Relaxed structures: I41md NbP(001) on Fm-3m RbI(100)

5 cells of NbP(001) on 2 of RbI(100), with [120] along [001]; the film is strained by −1.9% and −1.9% in the plane and +1.8% along its normal. The learned potential PET-MAD placed the film on the substrate, for up to three pairs of terminations. DFT then relaxed up to 6 Å on each side of the interface, with the rest of the substrate held and the rest of the film rigid, and the same atoms of each slab alone.

The interface (10 I, 25 Nb, 25 P and 10 Rb atoms), relaxed in r2SCAN+rVV10:
70
Lattice="5.1726 5.1726 0 -5.1726 5.1726 0 0 0 43.2" pbc="T T F"
Rb 0.001 0.005 6.619
I -2.587 2.59 6.594
I 2.586 2.59 6.594
Rb 0.001 5.177 6.619
Rb -2.576 2.596 10.257
Rb 2.597 2.596 10.257
I -0.005 5.175 10.265
I 5.168 5.175 10.265
Rb 0 0 13.922
I -2.586 2.586 13.922
I 2.586 2.586 13.922
Rb 0 5.173 13.922
I 0.018 5.144 17.493
I 0.022 10.316 17.518
Rb -2.566 7.73 17.631
Rb 2.606 7.726 17.626
Rb 0.027 5.089 21.031
Rb 0.039 10.264 21.058
I -2.554 7.682 21.445
I 2.62 7.671 21.481
Nb -2.068 4.058 24.14
Nb 2.131 6.114 24.14
Nb 1.107 2.985 24.151
Nb -1.044 7.186 24.151
Nb 0.032 10.258 24.282
P -0.987 2.013 25.05
P 0.032 5.085 25.014
P 3.104 4.061 25.077
P -3.041 6.11 25.077
P 1.05 8.157 25.05
Nb -0.49 3.544 26.971
Nb -3.59 4.564 26.98
Nb 3.654 5.606 26.979
Nb 0.554 6.626 26.971
Nb -2.554 7.671 26.984
P 0.549 1.467 27.968
P 1.583 4.564 27.968
P -1.519 5.606 27.968
P 2.618 7.671 27.967
P -0.485 8.703 27.969
Nb -1.002 1.981 29.877
Nb 3.136 4.05 29.877
Nb 0.032 5.084 29.877
Nb -3.071 6.119 29.877
Nb 1.067 8.188 29.877
P 1.068 3.015 30.856
P -2.036 4.05 30.856
P 2.103 6.119 30.856
P -1.001 7.154 30.856
P 0.034 10.257 30.856
Nb 0.553 1.463 32.759
Nb 1.588 4.567 32.759
Nb -1.516 5.601 32.759
Nb 2.623 7.67 32.759
Nb -0.481 8.705 32.759
P -0.482 3.532 33.756
P -3.586 4.566 33.756
P 3.656 5.601 33.756
P 0.552 6.635 33.756
P -2.551 7.67 33.756
Nb 1.073 3.01 35.699
Nb -2.031 4.045 35.699
Nb 2.107 6.114 35.699
Nb -0.997 7.149 35.699
Nb 0.038 10.252 35.699
P -0.999 1.977 36.634
P 3.139 4.046 36.634
P 0.036 5.08 36.634
P -3.068 6.115 36.634
P 1.071 8.184 36.634

The strained slab of I41md NbP(001) alone (25 Nb and 25 P atoms), relaxed in r2SCAN+rVV10:
50
Lattice="5.1726 5.1726 0 -5.1726 5.1726 0 0 0 25.6" pbc="T T F"
Nb 1.073 3.01 6.525
Nb -2.032 4.044 6.525
Nb 2.107 6.112 6.525
Nb -0.998 7.148 6.525
Nb 0.037 10.251 6.525
P -0.997 1.975 7.413
P 3.141 4.044 7.414
P 0.037 5.079 7.413
P -3.067 6.113 7.413
P 1.072 8.181 7.412
Nb -0.48 3.527 9.333
Nb -3.583 4.561 9.333
Nb 3.658 5.596 9.333
Nb 0.555 6.63 9.333
Nb -2.549 7.665 9.333
P 0.555 1.458 10.324
P 1.589 4.561 10.324
P -1.514 5.596 10.324
P 2.624 7.665 10.324
P -0.48 8.699 10.324
Nb -0.997 1.975 12.232
Nb 3.141 4.044 12.232
Nb 0.037 5.078 12.232
Nb -3.066 6.113 12.232
Nb 1.072 8.182 12.232
P 1.073 3.01 13.211
P -2.03 4.044 13.211
P 2.108 6.113 13.211
P -0.996 7.148 13.211
P 0.039 10.251 13.211
Nb 0.559 1.457 15.114
Nb 1.593 4.561 15.114
Nb -1.51 5.595 15.114
Nb 2.628 7.664 15.114
Nb -0.476 8.699 15.114
P -0.477 3.526 16.111
P -3.581 4.561 16.111
P 3.661 5.595 16.111
P 0.557 6.63 16.111
P -2.546 7.664 16.111
Nb 1.078 3.005 18.054
Nb -2.026 4.039 18.054
Nb 2.112 6.108 18.054
Nb -0.991 7.143 18.054
Nb 0.043 10.246 18.054
P -0.994 1.971 18.989
P 3.145 4.04 18.989
P 0.041 5.075 18.989
P -3.063 6.109 18.989
P 1.076 8.178 18.989
